Relaxed structures: Fm-3m Li3Sb(110) on Fm-3m NaI(100)

2 cells of Li3Sb(110) on 3 of NaI(100), with [1-10] along [011]; the film is strained by +3.7% and −2.2% in the plane and −1.3% along its normal. The learned potential PET-MAD placed the film on the substrate, for up to three pairs of terminations. DFT then relaxed up to 6 Å on each side of the interface, with the rest of the substrate held and the rest of the film rigid, and the same atoms of each slab alone.

The interface (18 I, 60 Li, 18 Na and 20 Sb atoms), relaxed in r2SCAN+rVV10:
116
Lattice="4.512 0 0 0 13.5359 0 0 0 53.76" pbc="T T F"
I 0.006 -0.001 7.074
I 0.006 4.511 7.074
I 0.006 9.023 7.074
Na 2.263 2.256 7.247
Na 2.263 6.768 7.247
Na 2.263 11.28 7.247
Na 0.012 0.005 10.284
I 2.259 2.257 10.35
Na 0.012 4.517 10.284
I 2.259 6.769 10.35
Na 0.012 9.028 10.284
I 2.259 11.281 10.35
I 0 0 13.507
Na 2.256 2.256 13.507
I 0 4.512 13.507
Na 2.256 6.768 13.507
I 0 9.024 13.507
Na 2.256 11.28 13.507
Na 0 0 16.697
I 2.256 2.256 16.697
Na 0 4.512 16.697
I 2.256 6.768 16.697
Na 0 9.024 16.697
I 2.256 11.28 16.697
I 0 13.516 19.734
Na 2.256 2.263 19.818
Na 2.256 11.251 19.835
I 0 4.547 20.017
Na 2.256 6.751 19.961
I 0 8.967 20.041
Na 4.511 0.011 22.766
I 2.255 2.097 22.912
I 2.255 11.425 22.96
Na 4.511 4.273 23.356
Na 4.511 9.181 23.358
I 2.254 6.709 23.716
Li 2.255 1.894 25.942
Li 2.255 11.366 25.888
Li 2.255 4.866 26.159
Li 2.255 8.421 26.163
Sb 4.511 3.37 26.369
Sb 4.511 9.96 26.388
Li 4.511 6.598 26.535
Li 4.511 13.225 26.651
Li 2.256 3.285 28.412
Li 2.256 10.021 28.403
Sb 2.255 13.396 28.376
Li 4.511 1.637 28.518
Sb 2.255 6.643 28.487
Li 4.511 4.922 28.609
Li 4.511 8.355 28.595
Li 4.511 11.611 28.603
Li 2.252 1.559 30.808
Sb 4.508 3.251 30.808
Li 2.252 4.943 30.808
Li 4.508 6.635 30.808
Li 2.252 8.327 30.808
Sb 4.508 10.019 30.808
Li 2.252 11.711 30.808
Li 4.508 13.403 30.808
Li 4.508 1.559 33.086
Li 2.252 3.251 33.086
Li 4.508 4.943 33.086
Sb 2.252 6.635 33.086
Li 4.508 8.327 33.086
Li 2.252 10.019 33.086
Li 4.508 11.711 33.086
Sb 2.252 13.403 33.086
Li 2.252 1.559 35.364
Sb 4.508 3.251 35.364
Li 2.252 4.943 35.364
Li 4.508 6.635 35.364
Li 2.252 8.327 35.364
Sb 4.508 10.019 35.364
Li 2.252 11.711 35.364
Li 4.508 13.403 35.364
Li 4.508 1.559 37.641
Li 2.252 3.251 37.641
Li 4.508 4.943 37.641
Sb 2.252 6.635 37.641
Li 4.508 8.327 37.641
Li 2.252 10.019 37.641
Li 4.508 11.711 37.641
Sb 2.252 13.403 37.641
Li 2.252 1.559 39.919
Sb 4.508 3.251 39.919
Li 2.252 4.943 39.919
Li 4.508 6.635 39.919
Li 2.252 8.327 39.919
Sb 4.508 10.019 39.919
Li 2.252 11.711 39.919
Li 4.508 13.403 39.919
Li 4.508 1.559 42.197
Li 2.252 3.251 42.197
Li 4.508 4.943 42.197
Sb 2.252 6.635 42.197
Li 4.508 8.327 42.197
Li 2.252 10.019 42.197
Li 4.508 11.711 42.197
Sb 2.252 13.403 42.197
Li 2.254 1.497 44.435
Li 2.253 5.007 44.436
Li 4.508 6.634 44.449
Li 2.254 8.265 44.435
Li 2.253 11.775 44.436
Li 4.508 13.402 44.449
Sb 4.509 3.253 44.566
Sb 4.509 10.021 44.566
Li 2.257 3.25 46.418
Li 2.257 10.018 46.418
Sb 2.256 6.638 46.686
Sb 2.256 13.406 46.686
Li 0.001 1.314 46.766
Li 0.001 5.189 46.759
Li 0.001 8.082 46.766
Li 0.001 11.957 46.759

The strained slab of Fm-3m Li3Sb(110) alone (60 Li and 20 Sb atoms), relaxed in r2SCAN+rVV10:
80
Lattice="4.512 0 0 0 13.5359 0 0 0 33.6" pbc="T T F"
Li 2.252 1.792 6.53
Li 2.252 4.688 6.526
Li 2.25 8.565 6.538
Li 2.253 11.461 6.523
Sb 4.508 3.249 6.628
Sb 4.507 10.025 6.634
Li 0 6.599 6.921
Li 4.511 13.349 6.921
Sb 2.251 6.629 8.748
Li 2.257 3.23 8.844
Sb 2.247 13.397 8.753
Li 4.505 1.616 8.875
Li 4.511 4.864 8.889
Li 4.508 8.388 8.877
Li 2.25 10.019 8.853
Li 4.501 11.633 8.895
Li 2.238 1.549 11.119
Sb 4.494 3.241 11.119
Li 2.238 4.933 11.119
Li 4.494 6.625 11.119
Li 2.238 8.317 11.119
Sb 4.494 10.009 11.119
Li 2.238 11.701 11.119
Li 4.494 13.393 11.119
Li 4.494 1.549 13.397
Li 2.238 3.241 13.397
Li 4.494 4.933 13.397
Sb 2.238 6.625 13.397
Li 4.494 8.317 13.397
Li 2.238 10.009 13.397
Li 4.494 11.701 13.397
Sb 2.238 13.393 13.397
Li 2.238 1.549 15.675
Sb 4.494 3.241 15.675
Li 2.238 4.933 15.675
Li 4.494 6.625 15.675
Li 2.238 8.317 15.675
Sb 4.494 10.009 15.675
Li 2.238 11.701 15.675
Li 4.494 13.393 15.675
Li 4.494 1.549 17.953
Li 2.238 3.241 17.953
Li 4.494 4.933 17.953
Sb 2.238 6.625 17.953
Li 4.494 8.317 17.953
Li 2.238 10.009 17.953
Li 4.494 11.701 17.953
Sb 2.238 13.393 17.953
Li 2.238 1.549 20.23
Sb 4.494 3.241 20.23
Li 2.238 4.933 20.23
Li 4.494 6.625 20.23
Li 2.238 8.317 20.23
Sb 4.494 10.009 20.23
Li 2.238 11.701 20.23
Li 4.494 13.393 20.23
Li 4.494 1.549 22.508
Li 2.238 3.241 22.508
Li 4.494 4.933 22.508
Sb 2.238 6.625 22.508
Li 4.494 8.317 22.508
Li 2.238 10.009 22.508
Li 4.494 11.701 22.508
Sb 2.238 13.393 22.508
Li 2.24 1.487 24.747
Li 2.239 4.998 24.747
Li 2.24 8.255 24.747
Li 2.239 11.766 24.747
Li 4.493 6.625 24.761
Li 4.493 13.393 24.761
Sb 4.495 3.244 24.877
Sb 4.495 10.012 24.877
Li 2.243 3.24 26.729
Li 2.243 10.008 26.729
Sb 2.242 6.629 26.997
Sb 2.242 13.397 26.997
Li 4.499 1.304 27.077
Li 4.499 5.179 27.07
Li 4.499 8.072 27.077
Li 4.499 11.947 27.07
